Relaxed structures: Pnma Co2Si(001) on C2/c Ta2O5(100)

3 cells of Co2Si(001) on 2 of Ta2O5(100), with [100] along [010]; the film is strained by +0.8% and +0.4% in the plane and −0.3% along its normal. The learned potential PET-MAD placed the film on the substrate, for up to three pairs of terminations. DFT then relaxed up to 6 Å on each side of the interface, with the rest of the substrate held and the rest of the film rigid, and the same atoms of each slab alone.

The interface (48 Co, 60 O, 24 Si and 24 Ta atoms), relaxed in r2SCAN+rVV10:
156
Lattice="4.8378 0 0 0 11.0218 0 0 0 46.08" pbc="T T F"
O 4.69 2.388 7.046
O 0.137 5.141 7.048
O 4.69 7.898 7.046
O 0.137 10.652 7.048
Ta 3.755 0.892 7.854
O 2.269 2.119 7.861
Ta 1.074 3.646 7.855
O 2.556 4.876 7.86
Ta 3.755 6.403 7.854
O 2.269 7.63 7.861
Ta 1.074 9.157 7.855
O 2.556 10.387 7.86
O 4.342 0.986 9.649
O 4.342 6.497 9.649
O 0.492 3.737 9.651
O 0.492 9.248 9.651
O 2.139 0.108 10.989
O 2.699 2.864 10.988
O 2.139 5.619 10.989
O 2.699 8.375 10.988
Ta 3.644 1.339 11.383
Ta 1.195 4.095 11.383
Ta 3.644 6.85 11.383
Ta 1.195 9.606 11.383
O 0.348 2.291 12.197
O 4.49 5.046 12.197
O 0.348 7.802 12.197
O 4.49 10.557 12.197
O 2.767 1.221 13.302
O 2.071 3.976 13.302
O 2.767 6.731 13.302
O 2.071 9.487 13.302
Ta 1.231 2.188 14.119
Ta 3.607 4.943 14.119
Ta 1.231 7.699 14.119
Ta 3.607 10.454 14.119
O 0.273 0.659 14.504
O 4.565 3.414 14.504
O 0.273 6.17 14.504
O 4.565 8.925 14.504
O 1.959 2.548 15.849
O 2.879 5.304 15.849
O 1.959 8.059 15.849
O 2.879 10.815 15.849
O 4.565 1.682 17.195
O 0.273 4.437 17.195
O 4.565 7.193 17.195
O 0.273 9.948 17.195
Ta 3.607 0.153 17.58
Ta 1.231 2.908 17.58
Ta 3.607 5.664 17.58
Ta 1.231 8.419 17.58
O 2.071 1.12 18.397
O 2.767 3.876 18.397
O 2.071 6.631 18.397
O 2.767 9.387 18.397
O 4.486 0.053 19.502
O 0.349 2.811 19.493
O 4.49 5.564 19.5
O 0.344 8.318 19.508
Ta 1.199 1.014 20.29
Ta 3.651 3.777 20.316
Ta 1.183 6.529 20.333
Ta 3.647 9.279 20.326
O 2.699 2.249 20.706
O 2.149 5.006 20.719
O 2.681 7.758 20.721
O 2.138 10.513 20.71
O 0.458 1.401 22.011
O 4.402 4.147 22.037
O 0.433 6.865 22.055
O 4.337 9.633 22.062
O 2.68 0.411 23.639
O 2.265 3.105 23.589
O 2.544 5.846 23.63
O 2.11 8.668 23.617
Ta 1.142 1.551 23.749
Ta 3.686 4.326 23.786
Ta 1.121 7.087 23.828
Ta 3.666 9.809 23.836
O 0.297 10.949 24.445
O 4.72 2.764 24.559
O 4.504 8.204 24.601
O 0.071 5.547 24.751
Co 4.806 3.752 26.216
Co 4.779 7.128 26.215
Co 4.767 10.916 26.311
Si 2.515 10.922 26.637
Si 2.524 3.633 26.663
Si 2.45 7.226 26.669
Co 1.346 1.78 27.302
Co 1.296 9.088 27.379
Co 1.296 5.406 27.469
Co 3.723 1.766 27.694
Co 3.688 9.054 27.697
Co 3.693 5.44 27.76
Si 0.048 3.583 28.53
Si 0.057 7.266 28.533
Si 0.04 10.931 28.55
Co 2.352 3.593 28.905
Co 2.337 7.256 28.917
Co 2.352 10.932 28.869
Co 0.692 1.747 29.731
Co 0.677 5.422 29.78
Co 0.695 9.104 29.753
Si 2.99 1.746 30.013
Si 2.981 5.424 30.044
Si 2.997 9.103 30.016
Co 4.141 3.575 30.818
Co 4.14 7.272 30.819
Co 4.136 10.941 30.812
Co 1.714 3.584 31.274
Co 1.713 7.266 31.281
Co 1.713 10.94 31.266
Si 0.547 1.75 32.047
Si 0.547 5.424 32.047
Si 0.547 9.098 32.047
Co 3.101 1.753 32.324
Co 3.101 5.427 32.324
Co 3.101 9.101 32.324
Co 4.766 3.584 33.232
Co 4.766 7.258 33.232
Co 4.766 10.932 33.232
Si 2.483 3.587 33.51
Si 2.483 7.261 33.51
Si 2.483 10.935 33.51
Co 1.337 1.751 34.273
Co 1.337 5.425 34.273
Co 1.337 9.099 34.273
Co 3.757 1.751 34.71
Co 3.757 5.425 34.71
Co 3.757 9.099 34.71
Si 0.033 3.588 35.526
Si 0.033 7.262 35.526
Si 0.033 10.936 35.526
Co 2.327 3.588 35.801
Co 2.327 7.262 35.801
Co 2.327 10.936 35.801
Co 0.682 1.75 36.64
Co 0.682 5.425 36.64
Co 0.682 9.098 36.64
Si 3.02 1.752 36.897
Si 3.02 5.426 36.897
Si 3.02 9.099 36.897
Co 4.144 3.588 37.81
Co 4.144 7.262 37.81
Co 4.144 10.936 37.81
Co 1.691 3.587 38.168
Co 1.691 7.261 38.168
Co 1.691 10.935 38.168
Si 0.424 1.751 38.922
Si 0.424 5.425 38.922
Si 0.424 9.099 38.922
Co 2.92 1.748 39.073
Co 2.92 5.422 39.073
Co 2.92 9.096 39.073

The strained slab of Pnma Co2Si(001) alone (48 Co and 24 Si atoms), relaxed in r2SCAN+rVV10:
72
Lattice="4.8378 0 0 0 11.0218 0 0 0 25.6" pbc="T T F"
Co 0.011 3.623 6.451
Co 0.012 7.297 6.451
Co 0.012 10.971 6.451
Si 2.497 3.623 6.614
Si 2.498 7.297 6.614
Si 2.498 10.971 6.614
Co 1.293 1.786 7.407
Co 1.293 5.46 7.407
Co 1.293 9.134 7.407
Co 3.663 1.786 7.707
Co 3.663 5.46 7.707
Co 3.663 9.134 7.707
Si 4.825 3.623 8.636
Si 4.825 7.297 8.636
Si 4.825 10.971 8.636
Co 2.32 3.623 8.912
Co 2.319 7.297 8.912
Co 2.319 10.971 8.912
Co 0.675 1.786 9.777
Co 0.675 5.46 9.777
Co 0.675 9.134 9.777
Si 2.975 1.786 10.03
Si 2.975 5.46 10.03
Si 2.975 9.134 10.03
Co 4.108 3.623 10.855
Co 4.108 7.297 10.855
Co 4.108 10.971 10.855
Co 1.692 3.623 11.293
Co 1.692 7.297 11.293
Co 1.692 10.971 11.293
Si 0.524 1.785 12.069
Si 0.524 5.459 12.069
Si 0.524 9.133 12.069
Co 3.078 1.788 12.347
Co 3.078 5.462 12.347
Co 3.078 9.136 12.347
Co 4.742 3.619 13.254
Co 4.742 7.293 13.254
Co 4.742 10.966 13.254
Si 2.461 3.622 13.532
Si 2.461 7.296 13.532
Si 2.461 10.97 13.532
Co 1.313 1.786 14.295
Co 1.313 5.46 14.295
Co 1.313 9.133 14.295
Co 3.734 1.786 14.732
Co 3.734 5.46 14.732
Co 3.734 9.133 14.732
Si 0.01 3.622 15.548
Si 0.01 7.296 15.548
Si 0.01 10.97 15.548
Co 2.304 3.622 15.823
Co 2.304 7.296 15.823
Co 2.304 10.97 15.823
Co 0.659 1.785 16.662
Co 0.659 5.459 16.662
Co 0.659 9.133 16.662
Si 2.998 1.786 16.919
Si 2.998 5.46 16.919
Si 2.998 9.134 16.919
Co 4.121 3.623 17.832
Co 4.121 7.296 17.832
Co 4.121 10.97 17.832
Co 1.668 3.621 18.19
Co 1.668 7.295 18.19
Co 1.668 10.969 18.19
Si 0.401 1.785 18.944
Si 0.401 5.459 18.944
Si 0.401 9.133 18.944
Co 2.897 1.782 19.095
Co 2.897 5.456 19.095
Co 2.897 9.13 19.095
